Relaxed structures: ZnOsF6

In ZnOsF6, one Os atom in 4 was replaced by Nb, Ta or Bi. All runs used one cell of 32 atoms, in which the atoms and the lattice relaxed.

ZnOsF6 (R-3), spin-polarized, relaxed in r2SCAN:
{"group": "R-3", "cell": {"a": 5.01, "c": 13.88}, "sites": [["F", "18f", 0.0084, 0.3619, 0.2489], ["Os", "3b", 0, 0, 0.5], ["Zn", "3a", 0, 0, 0]]}

ZnOsF6 (R-3), spin-polarized, relaxed in PBEsol:
{"group": "R-3", "cell": {"a": 5.065, "c": 13.832}, "sites": [["F", "18f", 0.0098, 0.6412, 0.2489], ["Os", "3b", 0, 0, 0.5], ["Zn", "3a", 0, 0, 0]]}

Nb substituting for Os in ZnOsF6 (R-3), 1 in 4, spin-polarized, relaxed in r2SCAN:
{"group": "R-3", "cell": {"a": 10.075, "c": 13.952}, "sites": [["F", "18f", 0.0032, 0.3222, 0.247], ["F", "18f", 0.004, 0.1834, 0.7473], ["F", "18f", 0.0074, 0.1582, 0.4197], ["F", "18f", 0.0194, 0.8474, 0.9158], ["Nb", "3b", 0, 0, 0.5], ["Os", "9d", 0, 0.5, 0.5], ["Zn", "3a", 0, 0, 0], ["Zn", "9e", 0, 0.5, 0]]}

Nb substituting for Os in ZnOsF6 (R-3), 1 in 4, spin-polarized, relaxed in PBEsol:
{"group": "R-3", "cell": {"a": 10.188, "c": 13.881}, "sites": [["F", "18f", 0.0024, 0.3179, 0.2466], ["F", "18f", 0.0058, 0.1872, 0.7472], ["F", "18f", 0.0105, 0.1578, 0.4197], ["F", "18f", 0.0213, 0.8495, 0.9157], ["Nb", "3b", 0, 0, 0.5], ["Os", "9d", 0, 0.5, 0.5], ["Zn", "3a", 0, 0, 0], ["Zn", "9e", 0, 0.5, 0]]}

Ta substituting for Os in ZnOsF6 (R-3), 1 in 4, spin-polarized, relaxed in r2SCAN:
{"group": "R-3", "cell": {"a": 10.079, "c": 13.947}, "sites": [["F", "18f", 0.0039, 0.1835, 0.7466], ["F", "18f", 0.005, 0.1562, 0.4207], ["F", "18f", 0.0051, 0.3228, 0.2467], ["F", "18f", 0.0191, 0.8473, 0.9157], ["Os", "9d", 0, 0.5, 0.5], ["Ta", "3b", 0, 0, 0.5], ["Zn", "3a", 0, 0, 0], ["Zn", "9e", 0, 0.5, 0]]}

Ta substituting for Os in ZnOsF6 (R-3), 1 in 4, spin-polarized, relaxed in PBEsol:
{"group": "R-3", "cell": {"a": 10.196, "c": 13.886}, "sites": [["F", "18f", 0.0043, 0.3185, 0.2462], ["F", "18f", 0.0057, 0.1876, 0.7463], ["F", "18f", 0.0078, 0.156, 0.4204], ["F", "18f", 0.0219, 0.8501, 0.9156], ["Os", "9d", 0, 0.5, 0.5], ["Ta", "3b", 0, 0, 0.5], ["Zn", "3a", 0, 0, 0], ["Zn", "9e", 0, 0.5, 0]]}

Ta substituting for Os in ZnOsF6 (R-3), 1 in 4, spin-polarized, relaxed in HSE06:
{"group": "R-3", "cell": {"a": 10.496, "c": 13.857}, "sites": [["F", "18f", 0.0049, 0.3088, 0.245], ["F", "18f", 0.005, 0.1976, 0.7463], ["F", "18f", 0.0161, 0.1549, 0.4207], ["F", "18f", 0.0343, 0.8616, 0.9153], ["Os", "9d", 0, 0.5, 0.5], ["Ta", "3b", 0, 0, 0.5], ["Zn", "3a", 0, 0, 0], ["Zn", "9e", 0, 0.5, 0]]}

Bi substituting for Os in ZnOsF6 (R-3), 1 in 4, spin-polarized, relaxed in r2SCAN:
{"group": "R-3", "cell": {"a": 10.15, "c": 14.392}, "sites": [["Bi", "3b", 0, 0, 0.5], ["F", "18f", 0.0013, 0.319, 0.2389], ["F", "18f", 0.0099, 0.1808, 0.4046], ["F", "18f", 0.0137, 0.1841, 0.7543], ["F", "18f", 0.0263, 0.853, 0.9171], ["Os", "9d", 0, 0.5, 0.5], ["Zn", "3a", 0, 0, 0], ["Zn", "9e", 0, 0.5, 0]]}

Bi substituting for Os in ZnOsF6 (R-3), 1 in 4, spin-polarized, relaxed in PBEsol:
{"group": "R-3", "cell": {"a": 10.38, "c": 14.215}, "sites": [["Bi", "3b", 0, 0, 0.5], ["F", "18f", 0.0008, 0.6863, 0.7618], ["F", "18f", 0.0145, 0.19, 0.7526], ["F", "18f", 0.017, 0.1817, 0.4057], ["F", "18f", 0.0322, 0.8583, 0.9172], ["Os", "9d", 0, 0.5, 0.5], ["Zn", "3a", 0, 0, 0], ["Zn", "9e", 0, 0.5, 0]]}

Bi substituting for Os in ZnOsF6 (R-3), 1 in 4, spin-polarized, relaxed in HSE06:
{"group": "R-3", "cell": {"a": 10.778, "c": 14.175}, "sites": [["Bi", "3b", 0, 0, 0.5], ["F", "18f", 0.0009, 0.3014, 0.2366], ["F", "18f", 0.0193, 0.2068, 0.7511], ["F", "18f", 0.0298, 0.1809, 0.4061], ["F", "18f", 0.0472, 0.8741, 0.9157], ["Os", "9d", 0, 0.5, 0.5], ["Zn", "3a", 0, 0, 0], ["Zn", "9e", 0, 0.5, 0]]}
